Relaxed structures from a DFT study of an adlayer of C6H6 on Si-terminated TiSi(210) (axes b < c < a)

They can include metastable forms and reference structures, such as a clean host or a free molecule. Learned potentials proposed many of the starting structures, and made any amorphous part.

A slab (C24H24Si64Ti64), relaxed in rev-vdW-DF2 with the first 72 atoms held:
176
Lattice="13.9654 0 0 -0.3216 13.9617 0 0 0 27.5" pbc="T T F"
Si 6.966 1.031 6
Si 13.211 1.752 6
Si 3.394 4.522 6
Si 9.639 5.242 6
Si -0.178 8.012 6
Si 6.067 8.733 6
Si 10.216 11.503 6
Si 2.496 12.223 6
Ti 4.547 0.161 6.142
Ti 8.825 2.804 6.142
Ti 0.975 3.652 6.142
Ti 5.253 6.295 6.142
Ti 11.369 7.142 6.142
Ti 1.682 9.785 6.142
Ti 7.797 10.633 6.142
Ti 12.075 13.275 6.142
Ti 1.365 0.478 6.636
Ti 5.644 3.121 6.636
Ti 11.759 3.969 6.636
Ti 2.072 6.612 6.636
Ti 8.187 7.459 6.636
Ti 12.466 10.102 6.636
Ti 4.616 10.95 6.636
Ti 8.894 13.593 6.636
Si 10.945 1.531 6.778
Si 3.225 2.251 6.778
Si 7.373 5.021 6.778
Si 13.618 5.742 6.778
Si 3.802 8.511 6.778
Si 10.047 9.232 6.778
Si 0.23 12.002 6.778
Si 6.475 12.723 6.778
Si 1.505 2.589 8.426
Si 7.75 3.309 8.426
Si 11.899 6.079 8.426
Si 4.179 6.8 8.426
Si 8.327 9.57 8.426
Si 0.607 10.29 8.426
Si 4.755 13.06 8.426
Si 11.001 13.781 8.426
Ti 6.936 0.871 8.568
Ti 13.052 1.719 8.568
Ti 3.365 4.362 8.568
Ti 9.48 5.209 8.568
Ti 13.758 7.852 8.568
Ti 5.908 8.7 8.568
Ti 10.186 11.343 8.568
Ti 2.336 12.19 8.568
Ti 3.755 1.188 9.062
Ti 9.87 2.036 9.062
Ti 0.183 4.679 9.062
Ti 6.298 5.526 9.062
Ti 10.577 8.169 9.062
Ti 2.727 9.017 9.062
Ti 7.005 11.66 9.062
Ti 13.12 12.507 9.062
Si 1.336 0.318 9.204
Si 5.484 3.088 9.204
Si 11.73 3.809 9.204
Si 1.913 6.579 9.204
Si 8.158 7.299 9.204
Si 12.306 10.069 9.204
Si 4.586 10.79 9.204
Si 8.735 13.559 9.204
Si 13.582 0.656 10.852
Si 5.862 1.377 10.852
Si 10.01 4.146 10.852
Si 2.29 4.867 10.852
Si 6.438 7.637 10.852
Si 12.683 8.357 10.852
Si 2.866 11.127 10.852
Si 9.112 11.848 10.852
Ti 1.481 2.417 11.035
Ti 7.583 3.276 11.043
Ti 11.869 5.912 11.043
Ti 4.008 6.772 11.034
Ti 8.303 9.398 11.035
Ti 0.44 10.257 11.043
Ti 4.726 12.892 11.043
Ti 10.829 13.753 11.035
Ti 7.979 0.102 11.499
Ti 12.262 2.741 11.505
Ti 4.404 3.596 11.505
Ti 8.687 6.234 11.5
Ti 0.835 7.083 11.499
Ti 5.119 9.722 11.505
Ti 11.226 10.577 11.504
Ti 1.543 13.215 11.5
Si 0.061 4.605 11.619
Si 6.228 5.402 11.618
Si 6.882 11.586 11.619
Si 13.05 12.383 11.619
Si 3.623 1.124 11.657
Si 9.809 1.902 11.657
Si 10.445 8.105 11.657
Si 2.666 8.883 11.658
Ti 13.581 0.528 13.348
Ti 2.161 4.864 13.348
Ti 6.438 7.508 13.348
Ti 8.983 11.845 13.348
Ti 5.741 1.362 13.351
Ti 9.998 4.026 13.351
Ti 12.563 8.344 13.351
Ti 2.856 11.006 13.352
Si 8.187 2.196 13.53
Si 0.393 2.998 13.503
Si 4.612 5.697 13.499
Si 10.776 6.49 13.53
Si 1.044 9.178 13.532
Si 7.215 9.978 13.502
Si 11.434 12.679 13.502
Si 3.632 13.471 13.531
Ti 6.859 4.313 13.753
Ti 12.921 5.21 13.752
Ti 13.68 11.294 13.754
Ti 5.777 12.19 13.753
Ti 10.424 0.827 13.875
Ti 2.534 1.717 13.875
Ti 3.281 7.808 13.875
Ti 9.357 8.697 13.875
Si 12.088 2.741 14.162
Si 4.41 3.422 14.161
Si 8.501 6.183 14.157
Si 0.788 6.897 14.154
Si 4.946 9.719 14.163
Si 11.231 10.404 14.161
Si 1.357 13.165 14.157
Si 7.609 13.877 14.153
H 11.696 0.585 16.301
H 2.36 3.009 16.317
H 4.62 7.404 16.324
H 9.09 9.994 16.313
H 4.184 1.338 16.616
H 10.103 2.474 16.604
H 11.015 8.44 16.598
H 3.134 9.387 16.595
C 10.684 0.393 16.674
C 2.126 2.004 16.685
C 3.594 7.275 16.683
C 8.922 8.977 16.685
C 2.762 8.391 16.844
C 3.155 1.071 16.87
C 9.794 1.458 16.858
H 0.006 2.398 16.865
H 3.781 5.131 16.901
C 10.008 8.109 16.859
H 6.784 9.242 16.891
H 10.676 12.222 16.865
C 0.806 1.671 17.025
C 3.13 5.998 17.038
C 7.628 8.565 17.042
C 9.979 13.05 17.022
C 1.466 8.226 17.35
C 8.519 1.216 17.384
C 9.797 6.828 17.385
C 2.54 13.768 17.395
H 7.815 2.042 17.507
H 10.639 6.142 17.499
H 0.809 9.093 17.452
H 3.337 13.031 17.52
C 0.523 0.42 17.571
C 1.85 5.844 17.562
C 7.429 7.299 17.589
C 8.719 12.819 17.568
C 1.016 6.96 17.712
C 7.827 13.884 17.742
H 1.49 4.853 17.848
C 8.515 6.43 17.754
C 1.23 13.45 17.751
H 13.465 0.163 17.852
H 6.427 6.98 17.881
H 8.421 11.807 17.851
H 0.006 6.834 18.108
H 8.353 5.433 18.168
H 1.003 12.464 18.165
H 6.833 13.697 18.155

A slab (C30H30Si64Ti64), relaxed in rev-vdW-DF2 with the first 72 atoms held:
188
Lattice="13.9654 0 0 -0.3216 13.9617 0 0 0 27.5" pbc="T T F"
Si 6.966 1.031 6
Si 13.211 1.752 6
Si 3.394 4.522 6
Si 9.639 5.242 6
Si -0.178 8.012 6
Si 6.067 8.733 6
Si 10.216 11.503 6
Si 2.496 12.223 6
Ti 4.547 0.161 6.142
Ti 8.825 2.804 6.142
Ti 0.975 3.652 6.142
Ti 5.253 6.295 6.142
Ti 11.369 7.142 6.142
Ti 1.682 9.785 6.142
Ti 7.797 10.633 6.142
Ti 12.075 13.275 6.142
Ti 1.365 0.478 6.636
Ti 5.644 3.121 6.636
Ti 11.759 3.969 6.636
Ti 2.072 6.612 6.636
Ti 8.187 7.459 6.636
Ti 12.466 10.102 6.636
Ti 4.616 10.95 6.636
Ti 8.894 13.593 6.636
Si 10.945 1.531 6.778
Si 3.225 2.251 6.778
Si 7.373 5.021 6.778
Si 13.618 5.742 6.778
Si 3.802 8.511 6.778
Si 10.047 9.232 6.778
Si 0.23 12.002 6.778
Si 6.475 12.723 6.778
Si 1.505 2.589 8.426
Si 7.75 3.309 8.426
Si 11.899 6.079 8.426
Si 4.179 6.8 8.426
Si 8.327 9.57 8.426
Si 0.607 10.29 8.426
Si 4.755 13.06 8.426
Si 11.001 13.781 8.426
Ti 6.936 0.871 8.568
Ti 13.052 1.719 8.568
Ti 3.365 4.362 8.568
Ti 9.48 5.209 8.568
Ti 13.758 7.852 8.568
Ti 5.908 8.7 8.568
Ti 10.186 11.343 8.568
Ti 2.336 12.19 8.568
Ti 3.755 1.188 9.062
Ti 9.87 2.036 9.062
Ti 0.183 4.679 9.062
Ti 6.298 5.526 9.062
Ti 10.577 8.169 9.062
Ti 2.727 9.017 9.062
Ti 7.005 11.66 9.062
Ti 13.12 12.507 9.062
Si 1.336 0.318 9.204
Si 5.484 3.088 9.204
Si 11.73 3.809 9.204
Si 1.913 6.579 9.204
Si 8.158 7.299 9.204
Si 12.306 10.069 9.204
Si 4.586 10.79 9.204
Si 8.735 13.559 9.204
Si 13.582 0.656 10.852
Si 5.862 1.377 10.852
Si 10.01 4.146 10.852
Si 2.29 4.867 10.852
Si 6.438 7.637 10.852
Si 12.683 8.357 10.852
Si 2.866 11.127 10.852
Si 9.112 11.848 10.852
Ti 1.475 2.425 11.044
Ti 7.586 3.275 11.042
Ti 11.873 5.909 11.031
Ti 4.007 6.771 11.032
Ti 8.296 9.403 11.044
Ti 0.439 10.261 11.043
Ti 4.729 12.889 11.031
Ti 10.834 13.745 11.04
Ti 7.981 0.108 11.496
Ti 12.266 2.747 11.495
Ti 4.404 3.589 11.509
Ti 8.685 6.23 11.512
Ti 0.837 7.09 11.502
Ti 5.119 9.728 11.5
Ti 11.228 10.574 11.516
Ti 1.543 13.214 11.507
Si 3.629 1.119 11.619
Si 6.229 5.398 11.618
Si 10.45 8.098 11.62
Si 2.668 8.886 11.642
Si 9.814 1.902 11.65
Si 0.052 4.621 11.655
Si 6.873 11.598 11.652
Si 13.057 12.377 11.651
Ti 9.993 4.02 13.345
Ti 2.167 4.857 13.348
Ti 2.852 11.004 13.341
Ti 8.984 11.83 13.349
Ti 13.573 0.538 13.352
Ti 5.734 1.369 13.35
Ti 6.431 7.508 13.355
Ti 12.553 8.343 13.351
Si 8.185 2.197 13.52
Si 0.387 3.009 13.533
Si 4.616 5.679 13.48
Si 10.769 6.485 13.482
Si 1.043 9.179 13.496
Si 7.201 9.98 13.528
Si 11.434 12.667 13.514
Si 3.628 13.471 13.485
Ti 2.534 1.728 13.761
Ti 6.863 4.315 13.756
Ti 3.291 7.793 13.835
Ti 9.347 8.701 13.759
Ti 13.691 11.298 13.844
Ti 10.431 0.829 13.871
Ti 12.92 5.226 13.868
Ti 5.769 12.193 13.862
Si 12.083 2.724 14.126
Si 4.927 9.685 14.146
Si 7.621 13.883 14.131
Si 4.39 3.415 14.194
Si 8.51 6.206 14.198
Si 0.821 6.912 14.16
Si 11.191 10.388 14.188
Si 1.368 13.216 14.175
H -0.075 10.031 15.932
H 4.403 11.934 16.02
H 9.763 13.691 15.998
H 11.638 4.774 16.076
H 3.123 6.014 16.261
H 2.272 10.685 16.43
C 10.558 0.569 16.535
H 8.736 1.727 16.623
C 12.312 5.479 16.58
H 10.852 7.069 16.617
H 6.525 10.766 16.576
C 5.182 12.457 16.591
H 12.189 13.608 16.567
H 4.367 0.328 16.744
H -0.026 4.06 16.699
H 5.479 5.337 16.66
C 3.824 6.723 16.71
C 0.138 10.756 16.737
C 11.905 0.488 16.904
C 9.782 1.668 16.927
C 11.852 6.756 16.924
H 2.354 8.297 16.886
C 6.365 11.788 16.924
C 13.594 5.064 16.959
C 5.148 6.336 16.955
C 1.462 11.084 17.047
C 4.962 13.769 17.033
C 3.391 8.004 17.067
H 12.024 10.998 17.254
C 13.056 11.255 17.512
C 6.03 7.218 17.573
C 12.464 1.481 17.709
C 10.349 2.666 17.721
C 0.445 5.926 17.699
C 12.666 7.609 17.664
C 4.279 8.885 17.697
C 7.32 12.426 17.723
C 6.23 0.432 17.84
H 7.063 6.917 17.758
H 12.311 8.601 17.944
H 13.513 1.413 18.005
H 9.751 3.527 18.028
H 1.443 5.608 18.003
C 5.589 8.49 17.955
H 3.944 9.881 17.992
H 8.248 11.91 17.98
C 11.681 2.56 18.126
C -0.021 7.193 18.051
C 1.737 11.918 18.13
H 6.06 1.451 18.195
C 7.082 13.716 18.192
H 2.769 12.186 18.368
H 6.276 9.177 18.454
H 0.613 7.866 18.632
C 13.332 12.083 18.602
H 8.144 0.245 18.826
H 12.117 3.337 18.756
C 0.687 12.416 18.907
H 12.514 12.479 19.208
H 0.902 13.067 19.757

A slab (C30H30Si64Ti64), relaxed in rev-vdW-DF2 with the first 72 atoms held:
188
Lattice="13.9654 0 0 -0.3216 13.9617 0 0 0 27.5" pbc="T T F"
Si 6.966 1.031 6
Si 13.211 1.752 6
Si 3.394 4.522 6
Si 9.639 5.242 6
Si -0.178 8.012 6
Si 6.067 8.733 6
Si 10.216 11.503 6
Si 2.496 12.223 6
Ti 4.547 0.161 6.142
Ti 8.825 2.804 6.142
Ti 0.975 3.652 6.142
Ti 5.253 6.295 6.142
Ti 11.369 7.142 6.142
Ti 1.682 9.785 6.142
Ti 7.797 10.633 6.142
Ti 12.075 13.275 6.142
Ti 1.365 0.478 6.636
Ti 5.644 3.121 6.636
Ti 11.759 3.969 6.636
Ti 2.072 6.612 6.636
Ti 8.187 7.459 6.636
Ti 12.466 10.102 6.636
Ti 4.616 10.95 6.636
Ti 8.894 13.593 6.636
Si 10.945 1.531 6.778
Si 3.225 2.251 6.778
Si 7.373 5.021 6.778
Si 13.618 5.742 6.778
Si 3.802 8.511 6.778
Si 10.047 9.232 6.778
Si 0.23 12.002 6.778
Si 6.475 12.723 6.778
Si 1.505 2.589 8.426
Si 7.75 3.309 8.426
Si 11.899 6.079 8.426
Si 4.179 6.8 8.426
Si 8.327 9.57 8.426
Si 0.607 10.29 8.426
Si 4.755 13.06 8.426
Si 11.001 13.781 8.426
Ti 6.936 0.871 8.568
Ti 13.052 1.719 8.568
Ti 3.365 4.362 8.568
Ti 9.48 5.209 8.568
Ti 13.758 7.852 8.568
Ti 5.908 8.7 8.568
Ti 10.186 11.343 8.568
Ti 2.336 12.19 8.568
Ti 3.755 1.188 9.062
Ti 9.87 2.036 9.062
Ti 0.183 4.679 9.062
Ti 6.298 5.526 9.062
Ti 10.577 8.169 9.062
Ti 2.727 9.017 9.062
Ti 7.005 11.66 9.062
Ti 13.12 12.507 9.062
Si 1.336 0.318 9.204
Si 5.484 3.088 9.204
Si 11.73 3.809 9.204
Si 1.913 6.579 9.204
Si 8.158 7.299 9.204
Si 12.306 10.069 9.204
Si 4.586 10.79 9.204
Si 8.735 13.559 9.204
Si 13.582 0.656 10.852
Si 5.862 1.377 10.852
Si 10.01 4.146 10.852
Si 2.29 4.867 10.852
Si 6.438 7.637 10.852
Si 12.683 8.357 10.852
Si 2.866 11.127 10.852
Si 9.112 11.848 10.852
Ti 1.48 2.416 11.038
Ti 7.582 3.278 11.044
Ti 11.868 5.913 11.037
Ti 4.01 6.766 11.039
Ti 8.296 9.405 11.044
Ti 0.442 10.255 11.045
Ti 4.733 12.887 11.035
Ti 10.828 13.756 11.03
Ti 7.982 0.107 11.505
Ti 12.26 2.743 11.5
Ti 4.405 3.591 11.509
Ti 8.687 6.236 11.497
Ti 0.836 7.084 11.507
Ti 5.123 9.726 11.5
Ti 11.227 10.578 11.499
Ti 1.542 13.211 11.51
Si 3.632 1.111 11.621
Si 0.058 4.604 11.617
Si 6.233 5.395 11.642
Si 10.443 8.111 11.647
Si 13.055 12.382 11.614
Si 9.81 1.906 11.651
Si 2.668 8.882 11.658
Si 6.878 11.597 11.657
Ti 9.997 4.03 13.345
Ti 2.152 4.851 13.345
Ti 6.422 7.511 13.347
Ti 2.851 11 13.35
Ti 8.991 11.837 13.347
Ti 13.572 0.533 13.359
Ti 5.735 1.361 13.353
Ti 12.556 8.351 13.355
Si 8.189 2.2 13.513
Si 0.378 3.002 13.529
Si 4.605 5.681 13.498
Si 10.773 6.492 13.508
Si 1.044 9.172 13.539
Si 7.218 9.976 13.534
Si 11.436 12.668 13.465
Si 3.631 13.465 13.493
Ti 12.914 5.207 13.748
Ti 13.687 11.296 13.749
Ti 2.521 1.716 13.755
Ti 6.853 4.311 13.829
Ti 10.443 0.826 13.852
Ti 3.29 7.803 13.877
Ti 9.373 8.705 13.859
Ti 5.784 12.202 13.865
Si 8.498 6.206 14.136
Si 4.938 9.703 14.134
Si 12.074 2.749 14.163
Si 4.359 3.403 14.172
Si 0.782 6.89 14.165
Si 11.231 10.416 14.162
Si 1.365 13.188 14.192
Si 7.646 13.89 14.165
H 6.979 3.158 15.937
H 3.173 6.522 15.999
H 4.021 11.787 16.245
H 10 13.249 16.267
H 5.598 6.808 16.493
H 10.54 6.771 16.519
H 8.425 8.078 16.464
H 6.393 11.129 16.548
H 12.433 12.778 16.467
H 9.242 3.983 16.572
C 3.521 7.397 16.572
C 10.996 0.06 16.65
C 4.733 12.504 16.659
C 7.098 3.867 16.778
H 1.533 8.212 16.807
C 9.35 8.551 16.814
C 6.07 12.133 16.841
C 12.046 13.75 16.78
H 3.578 0.1 16.906
H 9.421 1.511 16.948
C 4.879 7.529 16.887
C 10.536 7.806 16.868
C 10.489 1.302 17.046
C 2.59 8.322 17.061
C 4.298 13.773 17.068
H 4.982 3.939 17.19
C 8.376 4.28 17.168
H 8.415 10.454 17.222
C 13.225 0.752 17.305
C 9.34 9.876 17.266
H 0.328 0.542 17.387
H 12.629 7.805 17.398
C 11.703 8.383 17.373
C 5.977 4.252 17.517
C 6.964 13.023 17.456
C 11.354 2.263 17.586
H 8.008 12.736 17.603
C 5.507 0.684 17.687
C 12.714 1.99 17.711
C 5.301 8.565 17.721
C 11.684 9.702 17.83
C 10.503 10.448 17.783
C 6.842 0.306 17.887
H 10.963 3.23 17.905
C 3.02 9.372 17.875
H 5.168 1.665 18.02
H 6.357 8.656 17.986
H 13.386 2.748 18.119
H 10.496 11.479 18.142
C 4.37 9.483 18.214
H 12.596 10.156 18.225
C 8.531 5.08 18.3
H 2.301 10.102 18.254
H 7.531 0.996 18.378
H 9.524 5.418 18.604
C 6.135 5.046 18.655
H 4.702 10.299 18.859
C 7.41 5.461 19.044
H 5.259 5.356 19.229
H 7.531 6.09 19.928

A slab (C30H30Si64Ti64), relaxed in rev-vdW-DF2 with the first 72 atoms held:
188
Lattice="13.9654 0 0 -0.3216 13.9617 0 0 0 27.5" pbc="T T F"
Si 6.966 1.031 6
Si 13.211 1.752 6
Si 3.394 4.522 6
Si 9.639 5.242 6
Si -0.178 8.012 6
Si 6.067 8.733 6
Si 10.216 11.503 6
Si 2.496 12.223 6
Ti 4.547 0.161 6.142
Ti 8.825 2.804 6.142
Ti 0.975 3.652 6.142
Ti 5.253 6.295 6.142
Ti 11.369 7.142 6.142
Ti 1.682 9.785 6.142
Ti 7.797 10.633 6.142
Ti 12.075 13.275 6.142
Ti 1.365 0.478 6.636
Ti 5.644 3.121 6.636
Ti 11.759 3.969 6.636
Ti 2.072 6.612 6.636
Ti 8.187 7.459 6.636
Ti 12.466 10.102 6.636
Ti 4.616 10.95 6.636
Ti 8.894 13.593 6.636
Si 10.945 1.531 6.778
Si 3.225 2.251 6.778
Si 7.373 5.021 6.778
Si 13.618 5.742 6.778
Si 3.802 8.511 6.778
Si 10.047 9.232 6.778
Si 0.23 12.002 6.778
Si 6.475 12.723 6.778
Si 1.505 2.589 8.426
Si 7.75 3.309 8.426
Si 11.899 6.079 8.426
Si 4.179 6.8 8.426
Si 8.327 9.57 8.426
Si 0.607 10.29 8.426
Si 4.755 13.06 8.426
Si 11.001 13.781 8.426
Ti 6.936 0.871 8.568
Ti 13.052 1.719 8.568
Ti 3.365 4.362 8.568
Ti 9.48 5.209 8.568
Ti 13.758 7.852 8.568
Ti 5.908 8.7 8.568
Ti 10.186 11.343 8.568
Ti 2.336 12.19 8.568
Ti 3.755 1.188 9.062
Ti 9.87 2.036 9.062
Ti 0.183 4.679 9.062
Ti 6.298 5.526 9.062
Ti 10.577 8.169 9.062
Ti 2.727 9.017 9.062
Ti 7.005 11.66 9.062
Ti 13.12 12.507 9.062
Si 1.336 0.318 9.204
Si 5.484 3.088 9.204
Si 11.73 3.809 9.204
Si 1.913 6.579 9.204
Si 8.158 7.299 9.204
Si 12.306 10.069 9.204
Si 4.586 10.79 9.204
Si 8.735 13.559 9.204
Si 13.582 0.656 10.852
Si 5.862 1.377 10.852
Si 10.01 4.146 10.852
Si 2.29 4.867 10.852
Si 6.438 7.637 10.852
Si 12.683 8.357 10.852
Si 2.866 11.127 10.852
Si 9.112 11.848 10.852
Ti 1.475 2.422 11.045
Ti 7.581 3.28 11.033
Ti 11.878 5.907 11.03
Ti 4.013 6.765 11.041
Ti 8.297 9.402 11.042
Ti 0.435 10.263 11.03
Ti 4.728 12.891 11.039
Ti 10.835 13.745 11.047
Ti 7.976 0.107 11.501
Ti 12.259 2.745 11.512
Ti 4.409 3.594 11.497
Ti 8.69 6.231 11.502
Ti 0.833 7.085 11.496
Ti 5.115 9.726 11.506
Ti 11.231 10.574 11.511
Ti 1.549 13.215 11.503
Si 3.629 1.119 11.636
Si 9.803 1.909 11.618
Si 10.453 8.096 11.613
Si 2.659 8.89 11.61
Si 0.053 4.614 11.662
Si 6.241 5.393 11.653
Si 6.873 11.598 11.658
Si 13.06 12.375 11.658
Ti 5.738 1.358 13.344
Ti 10.001 4.015 13.343
Ti 12.555 8.335 13.348
Ti 2.858 10.994 13.343
Ti 13.571 0.532 13.354
Ti 2.173 4.856 13.352
Ti 6.436 7.511 13.355
Ti 8.99 11.835 13.357
Si 8.183 2.202 13.498
Si 0.383 3.001 13.535
Si 4.621 5.687 13.522
Si 10.777 6.481 13.472
Si 1.04 9.175 13.469
Si 7.202 9.979 13.523
Si 11.443 12.661 13.544
Si 3.642 13.46 13.518
Ti 3.283 7.797 13.745
Ti 9.348 8.695 13.745
Ti 10.432 0.82 13.756
Ti 2.531 1.722 13.803
Ti 6.867 4.322 13.868
Ti 12.928 5.223 13.878
Ti 13.691 11.288 13.868
Ti 5.794 12.191 13.877
Si 4.377 3.407 14.131
Si 1.367 13.193 14.147
Si 12.072 2.698 14.179
Si 8.525 6.229 14.17
Si 0.838 6.914 14.157
Si 4.926 9.668 14.16
Si 11.185 10.377 14.176
Si 7.658 13.897 14.159
H 13.667 10 15.895
H 2.821 1.07 16.058
H 6.577 3.027 16.117
H 11.278 4.949 16.188
H 4.689 11.63 16.313
H 13.607 4.124 16.518
H 2.112 10.048 16.501
C 7.003 3.891 16.647
H 5.171 5.039 16.559
C 12.047 5.623 16.576
H 6.867 10.453 16.582
C 0.082 10.781 16.577
H 0.426 1.157 16.695
C 5.558 12.169 16.707
C 13.351 5.157 16.768
H 10.691 7.297 16.773
H 12.106 11.687 16.849
C 2.493 1.743 16.872
H 8.939 2.962 16.895
C 6.206 5.013 16.907
C 11.71 6.938 16.939
C 6.776 11.499 16.881
H 4.794 0.054 16.976
C 1.429 10.77 16.957
C 8.323 3.838 17.115
C 13.157 11.697 17.147
C 5.428 13.507 17.106
C 1.153 1.744 17.261
H 4.483 2.488 17.262
C 0.352 6.002 17.336
C 7.863 12.17 17.448
H 1.371 5.636 17.476
C 12.665 7.762 17.52
C 3.439 2.485 17.582
C 6.738 6.092 17.622
H 8.818 11.654 17.568
C 6.832 0.206 17.686
C 0.007 7.293 17.72
H 6.126 6.977 17.807
H 12.403 8.78 17.814
C 7.728 13.499 17.848
C 8.837 4.901 17.855
C 1.887 11.679 17.91
H 6.734 1.245 18.006
C 8.047 6.031 18.096
C 13.622 12.611 18.095
H 9.859 4.862 18.234
H 0.755 7.952 18.164
H 2.936 11.678 18.212
H 8.9 0.061 18.29
C 0.761 2.484 18.378
C 1 12.602 18.473
H 12.935 13.335 18.539
H 13.678 2.492 18.686
C 3.045 3.223 18.699
H 8.461 6.869 18.661
C 1.705 3.218 19.099
H 1.361 13.324 19.208
H 3.784 3.803 19.257
H 1.395 3.797 19.971

A slab (C30H30Si64Ti64), relaxed in rev-vdW-DF2 with the first 72 atoms held:
188
Lattice="13.9654 0 0 -0.3216 13.9617 0 0 0 27.5" pbc="T T F"
Si 6.966 1.031 6
Si 13.211 1.752 6
Si 3.394 4.522 6
Si 9.639 5.242 6
Si -0.178 8.012 6
Si 6.067 8.733 6
Si 10.216 11.503 6
Si 2.496 12.223 6
Ti 4.547 0.161 6.142
Ti 8.825 2.804 6.142
Ti 0.975 3.652 6.142
Ti 5.253 6.295 6.142
Ti 11.369 7.142 6.142
Ti 1.682 9.785 6.142
Ti 7.797 10.633 6.142
Ti 12.075 13.275 6.142
Ti 1.365 0.478 6.636
Ti 5.644 3.121 6.636
Ti 11.759 3.969 6.636
Ti 2.072 6.612 6.636
Ti 8.187 7.459 6.636
Ti 12.466 10.102 6.636
Ti 4.616 10.95 6.636
Ti 8.894 13.593 6.636
Si 10.945 1.531 6.778
Si 3.225 2.251 6.778
Si 7.373 5.021 6.778
Si 13.618 5.742 6.778
Si 3.802 8.511 6.778
Si 10.047 9.232 6.778
Si 0.23 12.002 6.778
Si 6.475 12.723 6.778
Si 1.505 2.589 8.426
Si 7.75 3.309 8.426
Si 11.899 6.079 8.426
Si 4.179 6.8 8.426
Si 8.327 9.57 8.426
Si 0.607 10.29 8.426
Si 4.755 13.06 8.426
Si 11.001 13.781 8.426
Ti 6.936 0.871 8.568
Ti 13.052 1.719 8.568
Ti 3.365 4.362 8.568
Ti 9.48 5.209 8.568
Ti 13.758 7.852 8.568
Ti 5.908 8.7 8.568
Ti 10.186 11.343 8.568
Ti 2.336 12.19 8.568
Ti 3.755 1.188 9.062
Ti 9.87 2.036 9.062
Ti 0.183 4.679 9.062
Ti 6.298 5.526 9.062
Ti 10.577 8.169 9.062
Ti 2.727 9.017 9.062
Ti 7.005 11.66 9.062
Ti 13.12 12.507 9.062
Si 1.336 0.318 9.204
Si 5.484 3.088 9.204
Si 11.73 3.809 9.204
Si 1.913 6.579 9.204
Si 8.158 7.299 9.204
Si 12.306 10.069 9.204
Si 4.586 10.79 9.204
Si 8.735 13.559 9.204
Si 13.582 0.656 10.852
Si 5.862 1.377 10.852
Si 10.01 4.146 10.852
Si 2.29 4.867 10.852
Si 6.438 7.637 10.852
Si 12.683 8.357 10.852
Si 2.866 11.127 10.852
Si 9.112 11.848 10.852
Ti 1.48 2.417 11.038
Ti 7.583 3.277 11.044
Ti 11.867 5.914 11.039
Ti 4.009 6.767 11.037
Ti 8.296 9.405 11.043
Ti 0.442 10.255 11.046
Ti 4.731 12.888 11.037
Ti 10.828 13.756 11.03
Ti 7.982 0.107 11.502
Ti 12.26 2.742 11.499
Ti 4.404 3.59 11.505
Ti 8.687 6.236 11.497
Ti 0.836 7.084 11.507
Ti 5.123 9.726 11.5
Ti 11.226 10.579 11.499
Ti 1.541 13.212 11.51
Si 3.632 1.111 11.624
Si 0.057 4.605 11.617
Si 6.232 5.395 11.636
Si 13.053 12.383 11.616
Si 9.81 1.907 11.654
Si 10.443 8.111 11.651
Si 2.668 8.882 11.66
Si 6.877 11.597 11.654
Ti 9.997 4.032 13.347
Ti 2.152 4.851 13.344
Ti 6.421 7.51 13.344
Ti 8.989 11.836 13.346
Ti 13.571 0.535 13.355
Ti 5.735 1.366 13.351
Ti 12.558 8.352 13.355
Ti 2.851 11.003 13.351
Si 8.187 2.204 13.521
Si 0.379 3.003 13.528
Si 4.604 5.681 13.491
Si 10.774 6.494 13.514
Si 1.045 9.174 13.541
Si 7.215 9.974 13.525
Si 11.434 12.671 13.471
Si 3.632 13.47 13.507
Ti 12.915 5.209 13.749
Ti 2.522 1.718 13.759
Ti 6.85 4.315 13.815
Ti 13.687 11.298 13.752
Ti 10.44 0.829 13.862
Ti 3.29 7.8 13.881
Ti 9.369 8.707 13.868
Ti 5.781 12.2 13.859
Si 8.498 6.203 14.132
Si 4.935 9.7 14.135
Si 12.075 2.752 14.159
Si 4.361 3.405 14.165
Si 0.784 6.89 14.165
Si 11.232 10.415 14.161
Si 1.36 13.192 14.192
Si 7.638 13.89 14.15
H 7.135 3.299 15.979
H 3.274 6.422 16.018
H 9.853 13.403 16.211
H 3.758 11.76 16.3
H 8.282 8.164 16.364
H 6.181 11.242 16.364
H 5.676 6.815 16.548
H 12.288 12.976 16.479
C 10.822 0.222 16.628
H 10.405 6.879 16.556
C 3.573 7.316 16.586
C 9.185 8.654 16.747
C 4.452 12.482 16.733
H 9.085 4.605 16.81
H 1.547 8.039 16.792
C 5.821 12.199 16.763
C 11.87 13.933 16.8
H 9.207 1.638 16.898
C 7.026 3.969 16.852
C 4.92 7.511 16.92
C 10.373 7.922 16.88
C 10.275 1.446 17.031
H 4.934 3.519 17.102
C 2.596 8.204 17.051
H 8.211 10.556 17.061
C 9.138 9.989 17.168
C 3.972 13.668 17.3
H 2.903 13.89 17.262
C 13.011 0.94 17.376
C 8.137 4.656 17.35
C 11.507 8.524 17.43
H 7.779 12.881 17.392
C 6.709 13.1 17.37
H 0.114 0.751 17.493
C 5.799 4.041 17.516
H 12.436 7.957 17.516
C 11.101 2.41 17.621
C 5.282 8.577 17.743
C 10.267 10.584 17.732
C 12.461 2.159 17.787
C 5.177 0.588 17.916
H 10.678 3.362 17.947
C 2.966 9.283 17.858
C 11.451 9.852 17.856
C 6.548 0.306 17.953
H 6.328 8.722 18.021
H 10.232 11.622 18.066
H 13.103 2.921 18.235
C 4.304 9.459 18.211
H 2.208 9.982 18.218
H 12.338 10.324 18.285
H 7.235 1.005 18.434
H 4.803 1.503 18.377
C 8.02 5.412 18.518
C 5.687 4.788 18.689
H 4.591 10.298 18.848
H 8.883 5.961 18.902
H 4.727 4.855 19.204
C 6.797 5.472 19.189
H 6.704 6.067 20.1
